Relaxed structures from a DFT study of an O vacancy holding one H in amorphous Ga-Zn oxide (Ga:Zn = 5:1)

They can include metastable forms and reference structures, such as a clean host or a free molecule. Learned potentials proposed many of the starting structures, and made any amorphous part.

A periodic cell (Ga60HO101Zn12, charge +1), relaxed in HSE06:
174
Lattice="12.7802 0 0 0 12.7802 0 0 0 12.7802" pbc="T T T"
O 9.954 12.586 0.054
O 0.675 2.66 0.249
Ga 9.269 10.778 0.25
Ga 4.953 8.192 0.404
O 0.355 9.895 0.376
O 10.983 4.582 0.547
Ga 0.638 8.064 0.479
Zn 8.251 7.403 0.611
Ga 1.226 11.447 0.634
O 5.776 12.701 0.561
O 3.005 1.378 0.684
O 4.554 6.383 0.665
Ga 11.759 2.895 0.833
O 9.495 9.085 0.927
Ga 3.984 12.652 0.901
O 2.532 4.72 1.079
O 8.287 1.615 1.186
O 2.134 7.732 1.486
Zn 2.152 2.927 1.626
Ga 5.903 5.199 1.61
O 12.095 7.329 1.583
O 8.252 11.673 1.739
Ga 7.387 3.173 1.949
Ga 9.625 0.307 1.987
O 11.159 1.51 1.954
Ga 6.771 0.159 2.103
Ga 3.143 6.131 2.07
Ga 10.525 8.225 2.136
O 5.029 9.015 2.112
Ga 11.438 5.563 2.207
O 9.741 6.525 2.225
O 7.108 6.578 2.191
O 1.103 12.347 2.227
O 12.353 3.895 2.486
O 10.897 11.698 2.516
O 3.881 12.033 2.619
O 6.215 1.853 2.705
Ga 12.262 0.136 2.792
O 4.589 5.305 2.919
O 8.766 3.998 2.953
Ga 1.752 8.289 3.22
Ga 4.244 10.32 3.159
Ga 8.389 5.789 3.377
Zn 6.221 7.989 3.363
O 2.072 2.321 3.505
Zn 7.901 10.704 3.513
Zn 2.467 0.258 3.58
O 9.101 0.987 3.676
Zn 9.938 2.71 3.744
O 2.285 6.577 3.705
O 2.597 9.797 3.743
O 6.495 12.005 3.697
O 10.524 8.954 3.846
Ga 0.17 2.942 3.959
O 7.798 8.897 3.954
O 11.627 6.035 4.109
O 0.327 8.791 4.184
Ga 10.803 10.804 4.158
O 12.489 1.188 4.269
Ga 5.616 1.922 4.432
O 4.601 3.407 4.704
Ga 5.07 5.306 4.699
O 6.907 5.093 4.796
O 5.121 7.22 4.803
O 12.336 11.456 4.809
Ga 11.903 7.691 4.923
O 4.984 10.111 4.905
O 4.492 0.572 5.016
Ga 2.785 3.226 5.042
O 11.214 3.392 5.023
O 8.968 6.64 5.004
O 9.242 11.251 4.975
O 1.078 4.16 5.089
Zn 1.219 10.422 5.094
Ga 8.6 0.342 5.324
Ga 9.024 8.523 5.291
Ga 5.584 11.848 5.431
O 1.85 12.467 5.413
O 7.159 1.906 5.45
Ga 2.064 6.303 5.487
Ga 12.181 5.017 5.613
Ga 4.417 8.557 5.814
Ga 0.028 0.188 5.88
O 3.421 5.135 6.012
O 0.358 6.602 6.108
Ga 7.949 5.719 6.188
O 2.666 7.961 6.198
O 10.762 8.272 6.274
O 7.231 12.21 6.311
Ga 3.207 0.341 6.536
O 9.9 1.062 6.473
O 2.846 2.213 6.57
O 0.035 1.88 6.822
Ga 11.088 2.633 6.766
Ga 7.161 2.908 6.925
O 8.149 9.205 6.857
O 8.496 4.21 7.072
O 0.916 10.024 7.073
O 4.47 11.85 7.06
O 11.554 4.474 7.3
Ga 7.988 10.976 7.396
O 11.884 12.257 7.427
O 5.695 3.962 7.492
O 5.011 8.535 7.527
O 7.201 6.701 7.567
Ga 1.546 8.409 7.609
Ga 3.864 4.397 7.672
Ga 1.429 2.148 8.014
O 2.072 0.376 8.127
Ga 11.156 8.085 8.06
Ga 6.847 8.559 8.122
Ga 10.385 0.311 8.223
Ga 12.478 10.763 8.245
O 7.774 2.097 8.456
O 10.52 2.25 8.547
Ga 6.289 5.447 8.542
O 6.597 10.483 8.548
O 2.495 3.65 8.599
O 0.125 7.75 8.584
O 9.171 11.69 8.642
O 4.505 5.813 8.771
Ga 5.044 11.452 8.781
Zn 9.011 3.616 8.905
O 10.314 6.675 8.86
O 11.025 9.733 8.857
Ga 11.493 5.263 8.964
Ga 4.32 7.659 9.058
O 2.544 7.953 9.14
O 5.3 0.32 9.564
Ga 2.059 12.102 9.622
Ga 6.784 1.33 9.722
O 3.459 10.876 9.653
O 0.473 2.585 9.772
O 0.307 5.372 9.805
O 5.984 7.968 9.79
O 8.392 8.798 9.773
O 0.605 11.002 9.845
O 7.458 5.063 9.876
O 11.184 0.401 10.033
Ga 9.537 10.341 9.99
Zn 8.849 6.923 10.123
Ga 1.225 6.989 10.143
Ga 11.465 2.29 10.183
Ga 1.637 4.101 10.214
O 10.463 4.229 10.188
O 5.764 2.714 10.424
Zn 4.034 1.849 10.461
O 2.569 0.647 10.769
O 2.476 5.758 10.926
Ga 6.876 9.222 10.989
O 7.852 0.748 11.089
O 5.639 10.639 11.145
Ga 6.781 3.995 11.202
Zn 12.581 9.74 11.155
O 2.844 3.236 11.388
Ga 3.846 10.33 11.403
O 10.824 10.609 11.402
O 0.358 7.899 11.463
O 8.214 10.648 11.508
Ga 11.407 12.408 11.656
Zn 6.766 12.059 11.788
Ga 9.811 4.717 11.942
O 9.027 6.353 11.92
O 3.753 8.628 11.899
O 10.775 2.214 11.965
O 8.355 3.485 11.984
Ga 1.647 1.432 12.126
Ga 8.984 1.624 12.233
Ga 3.387 4.92 12.247
O 0.338 12.683 12.304
O 5.268 4.263 12.385
H 5.106 3.325 12.567
O 6.706 8.285 12.572
O 2.994 11.357 12.741

A periodic cell (Ga60HO101Zn12, charge +1), relaxed in r2SCAN:
174
Lattice="12.7802 0 0 0 12.7802 0 0 0 12.7802" pbc="T T T"
O 9.868 12.568 0.088
Ga 9.138 10.737 0.249
O 0.336 9.942 0.336
O 0.734 2.47 0.397
Ga 5.015 8.294 0.395
O 11.05 4.605 0.547
Ga 0.554 8.096 0.467
O 5.859 12.534 0.493
Zn 8.25 7.326 0.623
Ga 1.214 11.489 0.578
O 3.718 1.672 0.656
Ga 4.062 12.662 0.833
Ga 11.794 2.907 0.898
O 4.459 6.619 0.869
O 9.445 9.05 0.9
O 2.494 4.791 0.982
O 8.174 1.524 1.288
Zn 2.364 2.906 1.442
Ga 5.808 5.227 1.454
O 2.056 7.79 1.46
O 12.04 7.357 1.596
Ga 7.498 3.336 1.687
O 8.291 11.59 1.794
Ga 6.834 0.118 2
Ga 9.66 0.237 2.049
O 11.151 1.488 1.959
H 5.119 1.984 2.011
O 5.106 9.192 2.033
Ga 3.085 6.135 2.086
Ga 10.461 8.235 2.147
O 1.165 12.454 2.135
Ga 11.399 5.574 2.22
O 7.05 6.532 2.17
O 9.681 6.528 2.221
O 12.335 3.89 2.505
O 10.967 11.668 2.53
O 5.904 1.805 2.581
O 3.903 12.112 2.574
Ga 12.304 0.151 2.754
O 4.517 5.104 2.842
O 8.817 4.008 2.865
Ga 4.198 10.38 3.097
Ga 1.698 8.325 3.189
Zn 6.209 8.023 3.262
O 2.165 2.354 3.401
Ga 8.337 5.776 3.391
Zn 2.493 0.294 3.584
Zn 7.873 10.692 3.555
O 9.168 0.97 3.715
O 2.25 6.605 3.695
O 2.553 9.854 3.675
O 6.654 12.207 3.744
Zn 9.92 2.722 3.76
Ga 0.254 2.91 3.89
O 7.779 8.878 3.939
O 10.504 8.932 3.866
O 11.597 6.006 4.098
O 0.315 8.801 4.23
Ga 10.827 10.775 4.178
O 12.565 1.174 4.253
Ga 5.597 1.86 4.441
Ga 5.095 5.297 4.588
O 5.063 7.215 4.648
O 4.68 3.393 4.749
O 6.929 5.095 4.753
O 5.01 10.155 4.788
O 12.356 11.426 4.849
Ga 11.9 7.654 4.932
O 4.482 0.501 4.991
Ga 2.842 3.291 4.958
O 8.963 6.628 5.025
O 9.253 11.212 4.985
O 11.181 3.376 5.059
O 1.079 4.071 5.088
Zn 1.25 10.402 5.134
Ga 8.586 0.287 5.327
Ga 9.008 8.505 5.305
O 7.151 1.887 5.41
Ga 5.633 11.819 5.425
O 1.863 12.469 5.418
Ga 2.074 6.374 5.5
Ga 12.193 4.959 5.602
Ga 4.469 8.567 5.742
Ga 0.012 0.163 5.884
O 3.393 5.135 5.983
O 0.341 6.54 6.072
O 2.67 8.032 6.136
Ga 7.928 5.702 6.207
O 10.786 8.268 6.294
O 2.926 2.193 6.448
O 7.244 12.148 6.364
Ga 3.256 0.286 6.52
O 9.891 1.019 6.486
O 12.778 1.854 6.849
Ga 11.028 2.633 6.789
Ga 7.081 2.921 6.895
O 8.103 9.119 6.857
O 8.501 4.157 7.016
O 1.046 10.108 7.13
O 4.546 11.857 7.08
O 11.645 4.428 7.361
O 4.975 8.754 7.416
Ga 7.983 10.871 7.437
O 5.646 3.995 7.505
O 11.893 12.257 7.459
O 7.139 6.643 7.587
Ga 1.558 2.17 7.715
Ga 3.824 4.471 7.699
Ga 1.787 8.537 7.685
Ga 11.297 8.074 8.047
O 2.162 0.452 8.146
Ga 6.639 8.468 8.058
Ga 10.351 0.279 8.227
Ga 12.563 10.8 8.286
O 7.637 2.093 8.435
O 2.276 3.719 8.468
O 0.284 7.717 8.5
O 10.43 2.264 8.558
O 9.213 11.594 8.623
Ga 6.227 5.466 8.664
O 6.664 10.36 8.678
Ga 5.105 11.349 8.767
Zn 8.877 3.627 8.912
O 4.438 5.778 8.894
O 10.447 6.681 8.902
O 11.167 9.693 8.926
Ga 11.547 5.225 9.015
O 2.612 8.122 9.262
O 3.472 10.943 9.655
Ga 2.149 12.231 9.681
O 5.545 0.014 9.813
Ga 6.687 1.39 9.773
O 5.939 7.831 9.819
O 8.461 8.725 9.821
O 7.457 4.85 9.879
O 0.369 5.382 9.943
O 0.664 11.121 9.889
Ga 4.117 7.387 10.047
Ga 9.551 10.272 9.985
O 11.063 0.421 10.061
Ga 1.233 7.086 10.123
Ga 1.549 4.002 10.169
O 10.448 4.207 10.225
Zn 9.021 6.945 10.179
Ga 11.242 2.319 10.252
O 0.341 2.498 10.256
O 5.673 2.626 10.694
O 2.531 0.749 10.948
O 2.809 6.237 10.948
Ga 6.911 9.142 10.944
O 7.913 0.806 11.042
Zn 12.585 9.785 11.106
O 2.827 3.561 11.348
O 5.63 10.466 11.284
Ga 6.685 4.001 11.358
O 0.278 7.922 11.441
Ga 3.832 10.329 11.364
O 10.791 10.55 11.412
O 8.189 10.656 11.449
Zn 4.025 2.003 11.462
Zn 6.691 12.066 11.519
Ga 11.248 12.337 11.641
Ga 1.043 1.459 11.72
O 3.836 8.551 11.741
O 9.041 6.299 11.931
Ga 9.798 4.656 12.003
O 10.688 2.246 12.07
O 8.283 3.498 12.248
Ga 3.501 5.104 12.224
Ga 8.924 1.567 12.32
O 0.171 12.647 12.258
O 5.379 4.778 12.36
O 6.746 8.209 12.549
O 2.998 11.366 12.719

A periodic cell (Ga60HO101Zn12, charge +1), relaxed in HSE06:
174
Lattice="12.7802 0 0 0 12.7802 0 0 0 12.7802" pbc="T T T"
O 9.871 12.563 0.094
O 0.357 9.937 0.32
Ga 9.13 10.743 0.262
O 0.724 2.465 0.391
Ga 5.023 8.301 0.398
O 11.043 4.601 0.549
Ga 0.545 8.09 0.461
O 5.86 12.532 0.51
Zn 8.255 7.333 0.615
Ga 1.219 11.487 0.564
O 3.715 1.663 0.658
Ga 4.066 12.66 0.844
Ga 11.79 2.91 0.899
O 4.462 6.633 0.876
O 9.452 9.06 0.91
O 2.506 4.791 0.976
O 8.176 1.528 1.297
Zn 2.36 2.903 1.433
Ga 5.802 5.24 1.452
O 2.033 7.773 1.463
O 12.028 7.355 1.587
Ga 7.499 3.343 1.686
O 8.298 11.601 1.8
O 11.154 1.479 1.94
Ga 6.837 0.121 2.009
H 5.124 1.979 2.02
O 5.105 9.198 2.034
Ga 9.66 0.242 2.059
Ga 3.084 6.136 2.078
O 1.153 12.443 2.121
Ga 11.393 5.574 2.22
O 7.053 6.536 2.167
O 9.681 6.529 2.229
Ga 10.459 8.232 2.153
O 12.32 3.884 2.508
O 10.968 11.678 2.545
O 5.903 1.803 2.589
O 3.883 12.098 2.574
Ga 12.301 0.16 2.73
O 4.518 5.112 2.834
O 8.804 4.015 2.875
Ga 4.192 10.375 3.103
Ga 1.698 8.313 3.188
Zn 6.211 8.029 3.264
O 2.153 2.352 3.394
Ga 8.329 5.781 3.39
Zn 2.474 0.289 3.576
Zn 7.885 10.697 3.563
O 9.163 0.976 3.723
O 2.261 6.602 3.694
O 2.555 9.833 3.68
O 6.647 12.195 3.738
Zn 9.885 2.739 3.798
Ga 0.246 2.899 3.885
O 10.503 8.935 3.866
O 7.778 8.883 3.954
O 11.592 5.996 4.1
O 12.568 1.159 4.242
O 0.312 8.78 4.223
Ga 10.835 10.771 4.181
Ga 5.591 1.87 4.447
Ga 5.086 5.301 4.576
O 5.056 7.216 4.646
O 4.662 3.401 4.73
O 6.914 5.106 4.752
O 5.001 10.16 4.791
Ga 2.832 3.284 4.948
Ga 11.901 7.639 4.932
O 12.353 11.406 4.877
O 4.492 0.502 4.99
O 8.945 6.624 5.027
O 9.266 11.219 4.979
O 11.182 3.365 5.07
O 1.071 4.055 5.079
Zn 1.244 10.384 5.135
Ga 8.602 0.278 5.335
Ga 9.006 8.496 5.31
O 7.133 1.889 5.426
Ga 5.64 11.823 5.42
O 1.864 12.464 5.415
Ga 2.078 6.379 5.497
Ga 12.198 4.948 5.598
Ga 4.466 8.568 5.736
Ga 0.017 0.154 5.878
O 3.382 5.133 5.986
O 0.345 6.525 6.058
O 2.673 8.028 6.143
Ga 7.907 5.704 6.206
O 10.789 8.248 6.291
O 2.928 2.181 6.426
O 7.258 12.132 6.351
Ga 3.262 0.278 6.507
O 9.894 1.016 6.496
O 0.008 1.844 6.844
Ga 11.048 2.624 6.798
Ga 7.067 2.92 6.908
O 8.108 9.115 6.862
O 8.473 4.165 7.02
O 1.05 10.1 7.135
O 4.561 11.869 7.079
O 11.65 4.425 7.361
O 4.977 8.753 7.402
Ga 7.984 10.864 7.439
O 5.63 3.991 7.51
O 11.905 12.264 7.468
O 7.123 6.639 7.588
Ga 1.575 2.159 7.692
Ga 3.818 4.486 7.7
Ga 1.798 8.538 7.691
Ga 11.319 8.073 8.038
O 2.178 0.452 8.137
Ga 6.629 8.466 8.053
Ga 10.358 0.274 8.229
Ga 12.569 10.801 8.281
O 7.622 2.101 8.447
O 2.281 3.7 8.461
O 0.301 7.707 8.492
O 10.432 2.262 8.557
O 9.222 11.586 8.617
Ga 6.223 5.456 8.663
O 6.66 10.359 8.667
Ga 5.113 11.361 8.764
Zn 8.868 3.631 8.909
O 4.439 5.784 8.894
O 10.477 6.686 8.906
O 11.179 9.691 8.91
Ga 11.557 5.221 9.014
O 2.617 8.126 9.266
O 3.487 10.961 9.661
Ga 2.155 12.236 9.673
O 5.564 0.014 9.81
Ga 6.686 1.399 9.79
O 5.938 7.85 9.816
O 8.473 8.741 9.838
O 7.431 4.828 9.883
O 0.386 5.376 9.929
O 0.677 11.122 9.877
Ga 4.122 7.401 10.049
Ga 9.558 10.28 9.986
O 11.048 0.427 10.068
Ga 1.245 7.082 10.124
Ga 1.538 3.979 10.154
O 10.449 4.21 10.221
Zn 9.082 6.985 10.199
Ga 11.229 2.321 10.254
O 0.322 2.499 10.267
O 5.67 2.617 10.72
O 2.51 0.76 10.935
Ga 6.913 9.15 10.943
O 2.826 6.26 10.956
O 7.912 0.819 11.057
Zn 12.596 9.785 11.099
O 2.819 3.575 11.335
O 5.641 10.473 11.283
Ga 6.674 3.999 11.371
O 0.284 7.916 11.435
Ga 3.846 10.343 11.364
O 10.803 10.554 11.393
Zn 4.005 2.009 11.467
O 8.198 10.664 11.46
Zn 6.696 12.072 11.529
Ga 11.239 12.336 11.641
Ga 1.024 1.452 11.716
O 3.855 8.571 11.745
O 9.057 6.298 11.93
Ga 9.796 4.65 12.002
O 10.673 2.256 12.067
Ga 3.497 5.107 12.215
Ga 8.922 1.571 12.332
O 8.278 3.505 12.255
O 0.165 12.641 12.251
O 5.371 4.788 12.363
O 6.75 8.219 12.546
O 3.002 11.382 12.709
